Relaxed structures: SrCd5Bi4

A uniaxial stress strained SrCd5Bi4 along [11-20]. Positive strain is tensile. Indices refer to the conventional cell of the ordered crystal (P-3m1). The atoms and the rest of the lattice relaxed, so that the only stress is the imposed one.

SrCd5Bi4 (P-3m1), -1% uniaxial strain along [11-20], relaxed in r2SCAN (VASP):
{"group": "C2/m", "cell": {"a": 8.293, "b": 4.71, "c": 15.862, "beta": 90.2}, "sites": [["Bi", "4i", 0.1642, 0.5, 0.6045], ["Bi", "4i", 0.1698, 0.5, 0.1272], ["Cd", "2c", 0, 0, 0.5], ["Cd", "4i", 0.1618, 0.5, 0.7995], ["Cd", "4i", 0.1647, 0.5, 0.3174], ["Sr", "2a", 0, 0, 0]]}

SrCd5Bi4 (P-3m1), -0.5% uniaxial strain along [11-20], relaxed in r2SCAN (VASP):
{"group": "C2/m", "cell": {"a": 8.267, "b": 4.734, "c": 15.851, "beta": 90.13}, "sites": [["Bi", "4i", 0.165, 0.5, 0.6045], ["Bi", "4i", 0.1683, 0.5, 0.1271], ["Cd", "2c", 0, 0, 0.5], ["Cd", "4i", 0.1641, 0.5, 0.7996], ["Cd", "4i", 0.1658, 0.5, 0.3175], ["Sr", "2a", 0, 0, 0]]}

SrCd5Bi4 (P-3m1), -0.5% uniaxial strain along [11-20], relaxed in PBEsol (VASP):
{"group": "C2/m", "cell": {"a": 8.188, "b": 4.688, "c": 15.612, "beta": 90.02}, "sites": [["Bi", "4i", 0.1674, 0.5, 0.3982], ["Bi", "4i", 0.1681, 0.5, 0.8739], ["Cd", "2c", 0, 0, 0.5], ["Cd", "4i", 0.1646, 0.5, 0.2016], ["Cd", "4i", 0.1646, 0.5, 0.683], ["Sr", "2a", 0, 0, 0]]}

SrCd5Bi4 (P-3m1), +0.5% uniaxial strain along [11-20], relaxed in r2SCAN (VASP):
{"group": "C2/m", "cell": {"a": 8.217, "b": 4.782, "c": 15.827, "beta": 90.14}, "sites": [["Bi", "4i", 0.165, 0.5, 0.8729], ["Bi", "4i", 0.1685, 0.5, 0.3955], ["Cd", "2c", 0, 0, 0.5], ["Cd", "4i", 0.1675, 0.5, 0.6822], ["Cd", "4i", 0.1693, 0.5, 0.2002], ["Sr", "2a", 0, 0, 0]]}

SrCd5Bi4 (P-3m1), +0.5% uniaxial strain along [11-20], relaxed in PBEsol (VASP):
{"group": "C2/m", "cell": {"a": 8.132, "b": 4.735, "c": 15.589, "beta": 90.04}, "sites": [["Bi", "4i", 0.165, 0.5, 0.8739], ["Bi", "4i", 0.1663, 0.5, 0.3982], ["Cd", "2c", 0, 0, 0.5], ["Cd", "4i", 0.1688, 0.5, 0.6828], ["Cd", "4i", 0.1692, 0.5, 0.2014], ["Sr", "2a", 0, 0, 0]]}

SrCd5Bi4 (P-3m1), +1% uniaxial strain along [11-20], relaxed in r2SCAN (VASP):
{"group": "C2/m", "cell": {"a": 8.196, "b": 4.806, "c": 15.813, "beta": 90.47}, "sites": [["Bi", "4i", 0.1626, 0.5, 0.8729], ["Bi", "4i", 0.1711, 0.5, 0.3954], ["Cd", "2c", 0, 0, 0.5], ["Cd", "4i", 0.1684, 0.5, 0.6821], ["Cd", "4i", 0.1729, 0.5, 0.2], ["Sr", "2a", 0, 0, 0]]}

SrCd5Bi4 (P-3m1), +1% uniaxial strain along [11-20], relaxed in PBEsol (VASP):
{"group": "C2/m", "cell": {"a": 8.103, "b": 4.759, "c": 15.579, "beta": 90.01}, "sites": [["Bi", "4i", 0.1637, 0.5, 0.1261], ["Bi", "4i", 0.1653, 0.5, 0.6017], ["Cd", "2c", 0, 0, 0.5], ["Cd", "4i", 0.171, 0.5, 0.3173], ["Cd", "4i", 0.1711, 0.5, 0.7987], ["Sr", "2a", 0, 0, 0]]}

SrCd5Bi4 (P-3m1), +1% uniaxial strain along [11-20], other dimensions held, relaxed in r2SCAN (VASP):
{"group": "C2/m", "cell": {"a": 8.241, "b": 4.806, "c": 15.838, "beta": 90.0}, "sites": [["Bi", "4i", 0.1652, 0.5, 0.1273], ["Bi", "4i", 0.1684, 0.5, 0.6047], ["Cd", "2c", 0, 0, 0.5], ["Cd", "4i", 0.1675, 0.5, 0.3181], ["Cd", "4i", 0.169, 0.5, 0.8], ["Sr", "2a", 0, 0, 0]]}

SrCd5Bi4 (P-3m1), +1% uniaxial strain along [11-20], other dimensions held, relaxed in PBEsol (VASP):
{"group": "C2/m", "cell": {"a": 8.16, "b": 4.759, "c": 15.6, "beta": 90.0}, "sites": [["Bi", "4i", 0.1651, 0.5, 0.1263], ["Bi", "4i", 0.1663, 0.5, 0.602], ["Cd", "2c", 0, 0, 0.5], ["Cd", "4i", 0.1689, 0.5, 0.3176], ["Cd", "4i", 0.1691, 0.5, 0.799], ["Sr", "2a", 0, 0, 0]]}
